Relaxed structures from a DFT study of Si on Ga's site next to a vacancy of Ga in InGaAs2 (P-4m2)

They can include metastable forms and reference structures, such as a clean host or a free molecule. Learned potentials proposed many of the starting structures, and made any amorphous part.

A periodic cell (As128Ga62In64Si, charge -1, net moment 1 μB), relaxed in HSE06:
255
Lattice="-16.6389 0 11.8529 16.6389 0 11.8529 0 16.6389 -11.8529" pbc="T T T"
As -0.01 14.558 -10.26
As -2.092 16.634 -7.515
In 0.001 8.321 -5.928
In -4.165 12.481 -5.926
In 0.005 12.484 -5.937
In 4.167 12.487 -5.928
As 0.012 14.576 -4.357
As 4.163 14.612 -4.398
As 8.321 14.575 -4.351
As 0 6.242 -4.33
As -4.159 10.4 -4.333
As 0.002 10.405 -4.336
As 4.158 10.403 -4.333
As -8.337 14.571 -4.304
As -4.166 14.56 -4.323
Ga -2.078 6.24 -2.958
Ga 2.077 6.242 -2.958
Ga -6.241 10.402 -2.962
Ga -2.078 10.403 -2.968
Ga 2.083 10.402 -2.964
Ga 6.237 10.395 -2.959
Ga -2.07 14.568 -2.976
Ga 2.104 14.578 -2.999
Ga 6.234 14.567 -3
Ga 10.389 14.563 -2.975
Ga -10.418 14.584 -2.915
Ga -6.249 14.563 -2.948
As -2.081 8.324 -1.594
As 2.083 8.324 -1.592
As -6.24 12.477 -1.589
As -2.072 12.486 -1.603
As 2.088 12.496 -1.616
As 6.232 12.489 -1.611
In 0.015 4.17 -0.008
In -4.166 8.322 -0.003
In 0.001 8.324 -0.003
In 4.158 8.302 0.016
In 8.32 8.318 0.014
In -12.481 12.497 0.016
In -8.319 12.481 0.014
In -4.154 12.483 -0.003
In 0.013 12.484 -0.01
In 4.16 12.48 -0.007
In 8.312 12.487 -0.01
In 12.473 12.477 -0.003
In 4.092 4.071 0.111
In -8.347 16.62 0.053
As -4.166 2.08 1.593
As -0.003 2.08 1.624
As -8.324 6.232 1.589
As -4.17 6.238 1.592
As -0.01 6.241 1.593
As 4.186 6.232 1.609
As 8.306 6.266 1.626
As -12.478 10.397 1.592
As -8.322 10.385 1.593
As -4.163 10.4 1.594
As 0.004 10.403 1.592
As 4.161 10.402 1.592
As 8.317 10.413 1.593
As 12.476 10.399 1.594
As -8.333 14.533 1.626
As -12.453 14.566 1.609
As -4.153 14.557 1.597
As 0.01 14.562 1.589
As 4.163 14.564 1.588
As 8.315 14.567 1.589
As 12.469 14.561 1.592
As 4.149 2.08 1.822
Si 2.052 2.08 2.879
Ga 2.093 6.208 2.923
Ga -14.545 14.591 2.922
Ga -2.108 2.08 2.991
Ga -6.249 6.238 2.965
Ga -2.091 6.242 2.959
Ga -14.554 10.417 2.964
Ga -10.399 10.384 2.968
Ga -6.246 10.4 2.968
Ga -2.081 10.403 2.958
Ga 2.085 10.382 2.964
Ga 6.24 10.415 2.968
Ga 10.393 10.399 2.968
Ga -6.239 14.572 2.964
Ga -2.072 14.563 2.958
Ga 2.088 14.556 2.962
Ga 6.239 14.57 2.964
Ga 10.39 14.561 2.965
Ga 14.548 14.557 2.959
Ga 6.245 6.199 3.074
Ga -10.394 14.6 3.074
As 6.293 3.985 4.093
As 2.089 0.093 4.275
As 2.089 4.067 4.275
As -6.249 4.158 4.339
As -2.092 4.165 4.338
As -10.4 8.303 4.335
As -6.249 8.314 4.338
As -2.083 8.32 4.329
As 2.083 8.286 4.324
As 6.241 8.35 4.333
As 10.397 8.318 4.333
As -10.398 12.449 4.333
As -14.556 12.513 4.324
As -6.242 12.481 4.333
As -2.078 12.481 4.329
As 2.083 12.471 4.331
As 6.239 12.496 4.335
As 10.39 12.485 4.338
As 14.556 12.479 4.329
As -6.242 16.633 4.354
In 4.317 0.042 5.784
In 4.317 4.119 5.784
In 8.206 4.177 5.841
In -8.433 16.622 5.841
In -8.326 0.005 5.945
In -4.172 0.001 5.938
In 0.011 0.026 5.903
In 0.011 4.133 5.903
In -12.477 4.155 5.94
In -8.326 4.155 5.945
In -4.172 4.159 5.938
In 12.476 4.163 5.926
In -12.478 8.316 5.933
In -8.328 8.306 5.943
In -4.165 8.317 5.927
In 0.005 8.315 5.916
In 4.167 8.312 5.925
In 8.313 8.319 5.932
In 12.477 8.317 5.924
In -8.326 12.48 5.932
In -4.162 12.482 5.925
In 0.001 12.478 5.925
In 4.161 12.482 5.933
In 8.311 12.492 5.943
In -4.162 16.635 5.926
As -12.476 2.08 7.542
As -8.335 2.08 7.548
As -4.17 2.08 7.536
As 0.003 2.08 7.523
As 4.184 2.08 7.457
As 8.314 2.08 7.456
As 12.479 2.08 7.519
As -12.479 6.237 7.534
As -8.337 6.228 7.549
As -4.166 6.239 7.53
As 0.012 6.223 7.496
As 4.162 6.187 7.455
As 8.321 6.224 7.502
As 12.484 6.24 7.527
As -8.32 10.395 7.526
As -4.159 10.399 7.52
As 0.002 10.394 7.517
As 4.158 10.396 7.52
As 8.319 10.404 7.526
As -4.155 14.559 7.527
As 0 14.557 7.523
As 4.16 14.562 7.533
Ga 2.119 2.08 8.848
Ga 6.254 2.08 8.84
Ga 10.368 2.08 8.849
Ga -14.567 2.08 8.898
Ga -10.407 2.08 8.944
Ga -6.254 2.08 8.914
Ga -2.08 2.08 8.892
Ga 14.553 2.08 8.886
Ga -10.418 6.215 8.938
Ga -6.249 6.236 8.905
Ga -2.07 6.23 8.877
Ga 2.104 6.221 8.854
Ga 6.234 6.232 8.853
Ga 10.389 6.236 8.878
Ga -6.241 10.396 8.891
Ga -2.078 10.395 8.885
Ga 2.083 10.397 8.889
Ga 6.237 10.404 8.894
Ga -2.078 14.559 8.895
Ga 2.077 14.557 8.895
As 2.092 0.009 10.236
As 6.24 0.005 10.233
As 10.393 0.007 10.242
As 2.092 4.151 10.236
As 6.24 4.155 10.233
As 10.393 4.153 10.242
As 2.088 8.303 10.237
As 6.232 8.309 10.242
As -10.45 0.018 10.333
As -6.257 0.002 10.284
As -2.078 0.001 10.258
As -10.45 4.142 10.333
As -14.549 4.163 10.259
As -6.257 4.158 10.284
As -2.078 4.159 10.258
As 14.559 4.153 10.267
As -10.402 8.319 10.27
As -6.241 8.321 10.264
As -2.072 8.313 10.25
As 10.396 8.317 10.252
As -6.243 12.482 10.252
As -2.081 12.475 10.259
As 2.083 12.475 10.261
As 6.237 12.48 10.27
As 2.089 16.636 10.259
In 0.016 0.003 11.841
In 4.17 0.002 11.837
In 8.312 0.002 11.836
In 12.465 0.001 11.845
In 0.016 4.157 11.841
In 4.17 4.158 11.837
In 8.312 4.158 11.836
In 12.465 4.159 11.845
In -4.154 8.316 11.85
In 0.013 8.314 11.843
In 4.16 8.319 11.846
In 8.312 8.312 11.843
In 0.001 12.475 11.85
In 0.015 16.629 11.845
In -4.16 -0.002 11.859
In -8.347 4.178 11.906
In -4.16 4.162 11.859
In -12.547 0.089 11.964
As -4.126 2.08 13.449
As 0.02 2.08 13.441
As 4.169 2.08 13.44
As 8.318 2.08 13.439
As 0.01 6.237 13.442
As 4.163 6.235 13.441
As 0.004 10.396 13.445
As -8.218 2.08 13.464
As -4.153 6.242 13.45
Ga -2.053 2.08 14.818
Ga 2.095 2.08 14.815
Ga 6.243 2.08 14.816
Ga 10.391 2.08 14.818
Ga -6.239 6.227 14.817
Ga -2.072 6.236 14.811
Ga 2.088 6.243 14.815
Ga 6.239 6.229 14.817
Ga -2.081 10.396 14.811
Ga -6.187 2.08 14.852
As -10.346 0.176 15.946
As -2.073 -0.001 16.186
As 2.088 -0.001 16.187
As 6.239 0.006 16.191
As 10.39 0.002 16.191
As -6.242 4.166 16.207
As -2.073 4.161 16.186
As 2.088 4.161 16.187
As 6.239 4.154 16.191
As -2.078 8.318 16.182
As 2.083 8.328 16.184
In 0.004 -0.001 17.78
In 4.162 0.005 17.793
In 0.004 4.161 17.78
As -0.002 2.08 19.374
As -2.08 0.007 22.12

A periodic cell (As128Ga62In64Si, charge -1, net moment 1 μB), relaxed in DD-r2SCAN (8% exact exchange):
255
Lattice="-16.578 0 11.8196 16.578 0 11.8196 0 16.578 -11.8196" pbc="T T T"
As -0.01 14.505 -10.227
As -2.084 16.573 -7.496
In 0 8.291 -5.911
In -4.15 12.436 -5.907
In 0.004 12.437 -5.919
In 4.151 12.44 -5.91
As 4.146 14.557 -4.379
As -0.001 6.219 -4.313
As -4.145 10.362 -4.316
As 0.002 10.366 -4.319
As 4.142 10.364 -4.316
As -8.307 14.518 -4.287
As -4.152 14.507 -4.305
As 0.01 14.522 -4.339
As 8.291 14.521 -4.333
Ga -6.218 10.364 -2.953
Ga -2.071 10.365 -2.958
Ga 2.074 10.364 -2.955
Ga -2.064 14.515 -2.965
Ga 2.094 14.524 -2.989
Ga 6.211 14.513 -2.99
Ga 10.35 14.508 -2.965
Ga -2.072 6.217 -2.949
Ga 2.069 6.219 -2.949
Ga 6.214 10.357 -2.95
Ga -10.379 14.531 -2.906
Ga -6.228 14.511 -2.936
As -2.074 8.293 -1.592
As 2.075 8.293 -1.59
As -6.218 12.432 -1.588
As -2.065 12.44 -1.6
As 2.079 12.45 -1.613
As 6.209 12.444 -1.609
In 0.013 4.155 -0.008
In -4.152 8.291 -0.001
In 0 8.293 -0.002
In 4.143 8.272 0.017
In 8.289 8.287 0.014
In -8.289 12.435 0.014
In -4.14 12.438 -0.002
In 0.012 12.438 -0.009
In 4.144 12.434 -0.005
In 8.281 12.441 -0.009
In 12.426 12.431 -0.001
In -12.435 12.45 0.017
In 4.08 4.059 0.107
In -8.316 16.572 0.063
As -4.153 2.072 1.593
As -0.008 2.072 1.621
As -8.294 6.209 1.589
As -4.156 6.215 1.592
As -0.01 6.217 1.593
As 4.17 6.211 1.608
As 8.277 6.242 1.623
As -8.292 10.347 1.593
As -12.433 10.358 1.592
As -4.148 10.362 1.595
As 0.003 10.365 1.593
As 4.145 10.364 1.592
As 8.286 10.375 1.593
As 12.43 10.36 1.595
As -12.408 14.512 1.608
As -8.301 14.481 1.623
As -4.139 14.504 1.598
As 0.01 14.509 1.589
As 4.148 14.51 1.588
As 8.284 14.514 1.589
As 12.422 14.508 1.592
As 4.134 2.072 1.81
Si 2.048 2.072 2.869
Ga 2.086 6.188 2.916
Ga -14.492 14.535 2.916
Ga -2.103 2.072 2.983
Ga -6.227 6.215 2.958
Ga -2.084 6.219 2.951
Ga -10.362 10.343 2.961
Ga 2.077 10.345 2.956
Ga -14.501 10.378 2.956
Ga -6.224 10.361 2.961
Ga -2.075 10.364 2.951
Ga 6.216 10.379 2.961
Ga 10.354 10.361 2.961
Ga -6.218 14.518 2.957
Ga -2.065 14.51 2.951
Ga 2.08 14.503 2.955
Ga 6.216 14.517 2.957
Ga 10.351 14.508 2.958
Ga 14.494 14.504 2.951
Ga 6.224 6.181 3.063
Ga -10.354 14.541 3.063
As 6.27 3.982 4.086
As 2.081 0.088 4.262
As -6.226 4.142 4.324
As -2.084 4.15 4.323
As 2.081 4.056 4.262
As -10.362 8.27 4.32
As -6.226 8.283 4.323
As -2.077 8.289 4.315
As 2.075 8.257 4.31
As 6.218 8.322 4.318
As 10.358 8.288 4.318
As -10.36 12.4 4.318
As -6.22 12.435 4.318
As -2.071 12.435 4.314
As 2.075 12.426 4.317
As 10.352 12.439 4.323
As 14.501 12.433 4.315
As -14.503 12.466 4.31
As 6.216 12.452 4.32
As -6.219 16.573 4.337
In 4.298 0.039 5.771
In 4.298 4.106 5.771
In 8.18 4.163 5.826
In -8.398 16.56 5.826
In -8.296 0.005 5.929
In -4.157 0.001 5.923
In 0.01 0.025 5.888
In -12.432 4.139 5.925
In -8.296 4.139 5.929
In -4.157 4.144 5.923
In 0.01 4.12 5.888
In 12.43 4.148 5.91
In -12.432 8.285 5.918
In -8.298 8.276 5.927
In -4.15 8.286 5.912
In 0.004 8.285 5.901
In 4.151 8.282 5.909
In 8.282 8.289 5.916
In 12.431 8.287 5.909
In -8.295 12.434 5.916
In -4.147 12.436 5.909
In 0 12.432 5.909
In 4.146 12.437 5.918
In 8.28 12.447 5.927
In -4.148 16.574 5.91
As 4.167 2.072 7.44
As 8.283 2.072 7.44
As 4.146 6.166 7.44
As -12.431 2.072 7.526
As -8.305 2.072 7.532
As -4.156 2.072 7.52
As 0.002 2.072 7.506
As 12.432 2.072 7.502
As -12.433 6.214 7.518
As -8.307 6.205 7.532
As -4.152 6.215 7.515
As 0.01 6.201 7.481
As 8.291 6.202 7.487
As 12.437 6.217 7.51
As -8.29 10.357 7.509
As -4.145 10.361 7.504
As 0.002 10.356 7.501
As 4.142 10.358 7.504
As 8.288 10.366 7.509
As -4.141 14.505 7.51
As -0.001 14.503 7.506
As 4.145 14.508 7.518
Ga 2.109 2.072 8.824
Ga 6.23 2.072 8.816
Ga 10.33 2.072 8.825
Ga 2.094 6.199 8.831
Ga 6.211 6.209 8.829
Ga -14.514 2.072 8.873
Ga -10.369 2.072 8.92
Ga -6.232 2.072 8.891
Ga -2.073 2.072 8.868
Ga 14.499 2.072 8.861
Ga -10.379 6.192 8.914
Ga -6.228 6.212 8.883
Ga -2.064 6.208 8.854
Ga 10.35 6.214 8.854
Ga -6.218 10.358 8.867
Ga -2.071 10.357 8.861
Ga 2.074 10.359 8.865
Ga 6.214 10.365 8.87
Ga -2.072 14.505 8.87
Ga 2.069 14.504 8.87
As -2.071 0.001 10.227
As 2.083 0.009 10.205
As 6.216 0.005 10.201
As 10.354 0.007 10.21
As -14.497 4.148 10.227
As -2.071 4.144 10.227
As 2.083 4.136 10.205
As 6.216 4.139 10.201
As 10.354 4.137 10.21
As 14.504 4.138 10.235
As -10.364 8.289 10.239
As -6.218 8.291 10.232
As -2.065 8.282 10.219
As 2.079 8.273 10.206
As 6.209 8.279 10.211
As 10.358 8.286 10.221
As -6.22 12.436 10.221
As -2.074 12.429 10.227
As 2.075 12.429 10.229
As 6.214 12.434 10.239
As 2.081 16.574 10.227
As -10.407 0.017 10.302
As -6.237 0.003 10.255
As -10.407 4.127 10.302
As -6.237 4.142 10.255
In -4.147 -0.001 11.827
In 0.015 0.003 11.809
In 4.154 0.002 11.805
In 8.281 0.002 11.803
In 12.418 0 11.812
In -4.147 4.145 11.827
In 0.015 4.142 11.809
In 4.154 4.143 11.805
In 8.281 4.143 11.803
In 12.418 4.144 11.812
In -4.14 8.285 11.818
In 0.012 8.284 11.811
In 4.144 8.288 11.814
In 8.281 8.281 11.81
In 0 12.429 11.818
In 0.013 16.567 11.812
In -12.498 0.086 11.926
In -8.316 4.15 11.882
As -4.115 2.072 13.417
As 0.018 2.072 13.409
As 4.152 2.072 13.407
As 8.286 2.072 13.406
As -4.139 6.219 13.417
As 0.01 6.214 13.409
As 4.148 6.212 13.408
As 0.003 10.358 13.413
As -8.221 2.072 13.455
Ga -6.178 2.072 14.802
Ga -2.05 2.072 14.778
Ga 2.086 2.072 14.775
Ga 6.219 2.072 14.776
Ga 10.351 2.072 14.778
Ga -6.218 6.204 14.777
Ga -2.065 6.213 14.771
Ga 2.08 6.219 14.774
Ga 6.216 6.205 14.777
Ga -2.075 10.358 14.771
As -10.308 0.163 15.905
As -2.066 -0.001 16.138
As 2.08 -0.001 16.139
As 6.216 0.006 16.143
As 10.352 0.002 16.143
As -2.066 4.145 16.138
As 2.08 4.146 16.139
As 6.216 4.138 16.143
As -2.071 8.287 16.134
As 2.075 8.296 16.136
As -6.219 4.149 16.156
In 0.004 -0.001 17.731
In 4.146 0.005 17.744
In 0.004 4.146 17.731
As -0.003 2.072 19.324
As -2.074 0.006 22.054

A periodic cell (As128Ga62In64Si, charge -1, net moment 1 μB), relaxed in r2SCAN:
255
Lattice="-16.6121 0 11.8449 16.6121 0 11.8449 0 16.6121 -11.8449" pbc="T T T"
As -0.009 14.535 -10.249
As -2.088 16.607 -7.515
In 0.001 8.307 -5.924
In -4.159 12.463 -5.919
In 0.005 12.462 -5.932
As 4.155 14.583 -4.386
As 0 6.231 -4.322
As -4.153 10.383 -4.325
As 0.002 10.387 -4.328
As 4.152 10.384 -4.324
As -8.324 14.548 -4.296
As -4.163 14.539 -4.312
As 0.01 14.551 -4.348
As 8.308 14.55 -4.342
Ga -2.076 6.229 -2.957
Ga 2.075 6.229 -2.956
Ga -6.23 10.387 -2.959
Ga -2.075 10.387 -2.966
Ga 2.079 10.384 -2.962
Ga 6.227 10.377 -2.956
Ga -2.069 14.545 -2.972
Ga 6.225 14.543 -2.996
Ga 2.096 14.553 -2.994
Ga -6.244 14.544 -2.939
Ga -10.398 14.565 -2.908
As -2.078 8.31 -1.598
As 2.08 8.309 -1.596
As -6.23 12.458 -1.592
As -2.07 12.466 -1.605
As 2.084 12.474 -1.618
As 6.223 12.468 -1.613
In 0.016 4.164 -0.01
In -4.159 8.309 -0.003
In 0 8.31 -0.003
In 4.152 8.288 0.016
In 8.307 8.299 0.014
In -12.46 12.477 0.016
In -8.305 12.467 0.014
In -4.148 12.465 -0.001
In 0.011 12.464 -0.009
In 4.153 12.46 -0.006
In 8.299 12.465 -0.009
In 12.453 12.457 -0.003
In 4.098 4.064 0.106
As -4.161 2.077 1.596
As -0.007 2.077 1.624
As -8.31 6.223 1.593
As -4.163 6.228 1.595
As -0.009 6.23 1.596
As 4.181 6.222 1.611
As 8.296 6.244 1.621
As -12.458 10.381 1.596
As -8.308 10.372 1.596
As -4.157 10.383 1.598
As 0.003 10.386 1.597
As 4.154 10.384 1.596
As 8.304 10.393 1.596
As 12.455 10.382 1.598
As -12.431 14.544 1.611
As -8.317 14.521 1.621
As -4.15 14.535 1.602
As 0.009 14.538 1.594
As 4.157 14.54 1.592
As 8.302 14.543 1.593
As 12.449 14.538 1.595
As 4.151 2.077 1.822
Si 2.054 2.076 2.873
Ga 2.092 6.201 2.92
Ga -14.52 14.564 2.92
Ga -2.107 2.077 2.987
Ga -6.239 6.227 2.963
Ga -2.087 6.232 2.956
Ga 10.377 6.216 2.965
Ga -14.53 10.398 2.962
Ga -10.381 10.365 2.966
Ga -6.236 10.383 2.967
Ga -2.079 10.386 2.957
Ga 2.082 10.367 2.962
Ga 6.231 10.4 2.966
Ga 10.376 10.382 2.967
Ga -6.235 14.549 2.965
Ga -2.072 14.54 2.956
Ga 2.084 14.533 2.96
Ga 6.229 14.547 2.963
Ga 10.373 14.538 2.963
Ga 14.525 14.533 2.956
Ga 6.241 6.197 3.063
Ga -10.371 14.568 3.063
As 6.279 3.997 4.101
As 2.086 0.087 4.269
As 2.086 4.066 4.269
As -6.239 4.151 4.331
As -2.088 4.158 4.33
As -10.383 8.288 4.328
As -6.238 8.3 4.331
As -2.081 8.306 4.323
As 2.08 8.274 4.317
As 6.232 8.339 4.326
As 10.381 8.305 4.325
As -10.38 12.426 4.326
As -14.532 12.491 4.317
As -6.232 12.46 4.325
As -2.075 12.461 4.322
As 2.081 12.452 4.325
As 6.229 12.477 4.328
As 10.374 12.465 4.331
As 14.531 12.459 4.323
In 4.299 0.037 5.79
In 4.299 4.116 5.79
In 8.204 4.172 5.836
In -8.408 16.593 5.836
In -8.312 0.007 5.942
In -4.165 0.001 5.935
In 0.01 0.024 5.9
In -12.457 4.147 5.937
In -8.312 4.146 5.942
In 0.01 4.129 5.9
In -4.165 4.152 5.935
In 12.453 4.155 5.918
In -12.457 8.3 5.931
In -8.314 8.291 5.94
In -4.159 8.302 5.926
In 0.005 8.303 5.913
In 4.16 8.301 5.921
In 8.302 8.308 5.928
In 12.456 8.304 5.921
In -12.452 12.464 5.921
In -8.311 12.457 5.928
In -4.156 12.462 5.921
In 0.001 12.459 5.921
In 4.156 12.465 5.931
In 8.298 12.474 5.94
In -4.16 16.61 5.918
As -12.455 2.077 7.543
As -4.164 2.077 7.536
As 0.002 2.077 7.523
As 4.176 2.076 7.459
As 8.301 2.077 7.454
As 12.458 2.076 7.517
As -12.457 6.225 7.536
As -8.324 6.217 7.549
As -4.163 6.226 7.533
As 0.01 6.214 7.497
As 4.155 6.182 7.459
As 8.308 6.215 7.502
As 12.463 6.228 7.525
As -8.306 10.377 7.526
As -4.153 10.382 7.52
As 0.002 10.378 7.517
As 4.152 10.381 7.521
As 8.306 10.389 7.526
As -4.149 14.537 7.525
As 0 14.534 7.523
As 4.155 14.54 7.536
As -8.321 2.077 7.55
Ga 2.111 2.077 8.845
Ga 6.246 2.077 8.834
Ga 10.352 2.077 8.842
Ga 6.225 6.222 8.849
Ga -14.542 2.076 8.892
Ga -10.39 2.077 8.943
Ga -6.244 2.077 8.912
Ga -2.079 2.077 8.887
Ga 14.529 2.077 8.879
Ga -10.398 6.2 8.936
Ga -6.244 6.221 8.906
Ga -2.069 6.22 8.873
Ga 2.096 6.212 8.851
Ga 10.373 6.227 8.872
Ga -6.23 10.378 8.886
Ga -2.075 10.378 8.879
Ga 2.079 10.381 8.883
Ga 6.227 10.388 8.889
Ga -6.239 14.538 8.872
Ga -2.076 14.536 8.888
Ga 2.075 14.536 8.889
As -2.075 0 10.248
As 2.088 0.008 10.226
As 6.23 0.006 10.222
As 10.376 0.007 10.23
As 2.088 4.145 10.226
As 6.23 4.147 10.222
As 10.376 4.146 10.23
As -14.521 4.155 10.25
As -2.075 4.153 10.248
As -2.07 8.299 10.24
As 2.084 8.291 10.227
As 6.223 8.297 10.231
As 10.379 8.304 10.241
As -6.233 12.461 10.241
As -2.078 12.455 10.247
As 2.08 12.456 10.249
As 2.091 16.61 10.25
As -10.415 0.02 10.328
As -6.253 0.006 10.28
As -10.415 4.133 10.328
As -6.253 4.147 10.28
As 14.536 4.146 10.255
As -10.384 8.304 10.259
As -6.23 8.307 10.253
As 6.228 12.461 10.259
In 0.014 0.003 11.835
In 4.163 0.002 11.83
In 8.3 0.001 11.829
In 12.445 0 11.836
In 0.014 4.15 11.835
In 4.163 4.151 11.83
In 8.3 4.152 11.829
In 12.445 4.153 11.836
In -4.148 8.3 11.844
In 0.011 8.301 11.836
In 4.153 8.306 11.839
In 8.299 8.3 11.836
In 0 12.455 11.842
In 0.016 16.601 11.835
In -8.325 0.037 11.933
In -4.157 0.001 11.851
In -8.325 4.116 11.933
In -4.157 4.152 11.851
In -12.514 0.089 11.951
As -4.135 2.077 13.446
As 0.013 2.077 13.439
As 4.159 2.077 13.436
As 8.303 2.077 13.435
As -4.15 6.231 13.447
As 0.009 6.227 13.439
As 4.157 6.225 13.437
As 0.003 10.379 13.442
As -8.339 2.077 13.562
Ga -6.23 2.077 14.802
Ga -2.064 2.076 14.807
Ga 2.087 2.077 14.806
Ga 6.231 2.077 14.807
Ga 10.373 2.077 14.808
Ga -2.072 6.225 14.801
Ga 2.084 6.232 14.805
Ga 6.229 6.218 14.808
Ga -2.079 10.379 14.802
As -10.333 0.156 15.946
As -6.231 0.001 16.182
As -2.071 0 16.17
As 2.084 -0.001 16.172
As 6.23 0.006 16.176
As 10.373 0.002 16.176
As 6.23 4.147 16.176
As -6.231 4.152 16.182
As -2.071 4.153 16.17
As 2.084 4.154 16.172
As -2.075 8.304 16.166
As 2.081 8.313 16.17
In 0.003 -0.001 17.768
In 4.155 0.006 17.782
In 0.003 4.154 17.768
As -0.002 2.076 19.367
As -2.076 0.007 22.1
